Relaxed crystal structures

TiSi4O10 (I-4), relaxed in HSE06:
{"group": "I-4", "cell": {"a": 11.665, "c": 7.529}, "sites": [["Ti", "2a", 0, 0, 0], ["Ti", "2d", 0, 0.5, 0.75], ["Si", "8g", 0.395, 0.7936, 0.9833], ["Si", "8g", 0.1039, 0.202, 0.2625], ["O", "8g", 0.0882, 0.091, 0.1358], ["O", "8g", 0.463, 0.88, 0.1136], ["O", "8g", 0.6824, 0.2934, 0.0979], ["O", "8g", 0.2789, 0.485, 0.1332], ["O", "8g", 0.8679, 0.6863, 0.1452]]}

TiSi2O6 (C2), relaxed in HSE06:
{"group": "C2", "cell": {"a": 9.376, "b": 5.002, "c": 5.713, "beta": 88.85}, "sites": [["Ti", "2a", 0, 0.47, 0], ["Si", "4c", 0.2554, 0.2663, 0.3408], ["O", "4c", 0.1227, 0.2708, 0.1636], ["O", "4c", 0.1015, 0.6752, 0.8], ["O", "4c", 0.2788, 0.563, 0.4455]]}

TiSi2O6 (I-42d), relaxed in HSE06:
{"group": "I-42d", "cell": {"a": 5.336, "c": 23.254}, "sites": [["Ti", "4a", 0, 0, 0], ["Si", "8c", 0, 0, 0.3372], ["O", "16e", 0.2612, 0.0521, 0.0464], ["O", "8d", 0.5502, 0.25, 0.125]]}

TiSi2O6 (Fdd2), relaxed in HSE06:
{"group": "Fdd2", "cell": {"a": 7.53, "b": 22.535, "c": 7.576}, "sites": [["Ti", "8a", 0, 0, 0], ["Si", "16b", 0.2255, 0.0863, 0.7264], ["O", "16b", 0.0868, 0.0592, 0.8677], ["O", "16b", 0.8287, 0.0316, 0.1341], ["O", "16b", 0.3689, 0.1276, 0.8262]]}

TiSi2O6 (P6/mcc), relaxed in HSE06:
{"group": "P6/mcc", "cell": {"a": 10.113, "c": 9.718}, "sites": [["Ti", "6f", 0.5, 0, 0.25], ["Si", "12l", 0.3508, 0.0874, 0], ["O", "12l", 0.29, 0.2064, 0], ["O", "24m", 0.4528, 0.1114, 0.1366]]}

TiSi2O6 (P43212), relaxed in HSE06:
{"group": "P4_32_12", "cell": {"a": 7.904, "c": 8.888}, "sites": [["Ti", "4a", 0.4228, 0.4228, 0], ["Si", "8b", 0.3388, 0.1157, 0.251], ["O", "8b", 0.4528, 0.1126, 0.4007], ["O", "8b", 0.1412, 0.1077, 0.2971], ["O", "8b", 0.3738, 0.2878, 0.1566]]}

TiSi2O6 (Pbcn), relaxed in HSE06:
{"group": "Pbcn", "cell": {"a": 9.034, "b": 8.705, "c": 5.249}, "sites": [["Ti", "4c", 0, 0.111, 0.75], ["Si", "8d", 0.2963, 0.0855, 0.0887], ["O", "8d", 0.1147, 0.0725, 0.0684], ["O", "8d", 0.3617, 0.2575, 0.1255], ["O", "8d", 0.3553, 0.9862, 0.3262]]}

TiSi3O8 (P2), relaxed in HSE06:
{"group": "P2", "cell": {"a": 9.334, "b": 4.954, "c": 11.209, "beta": 89.97}, "sites": [["Ti", "1a", 0, 0.985, 0], ["Ti", "1c", 0.5, 0.0082, 0], ["Ti", "1d", 0.5, 0.4815, 0.5], ["Si", "1b", 0, 0.5064, 0.5], ["Si", "2e", 0.7584, 0.2537, 0.1759], ["Si", "2e", 0.7489, 0.7405, 0.8255], ["Si", "2e", 0.2425, 0.7517, 0.6633], ["Si", "2e", 0.2361, 0.2416, 0.3359], ["O", "2e", 0.7545, 0.0634, 0.2939], ["O", "2e", 0.7722, 0.9327, 0.7098], ["O", "2e", 0.237, 0.5648, 0.7815], ["O", "2e", 0.2514, 0.4313, 0.2192], ["O", "2e", 0.9023, 0.1929, 0.1017], ["O", "2e", 0.6015, 0.8083, 0.8957], ["O", "2e", 0.3894, 0.6904, 0.5923], ["O", "2e", 0.0949, 0.3174, 0.4124], ["O", "2e", 0.6209, 0.2047, 0.0902], ["O", "2e", 0.8798, 0.7772, 0.9174], ["O", "2e", 0.1051, 0.6954, 0.5789], ["O", "2e", 0.3786, 0.2759, 0.4161]]}
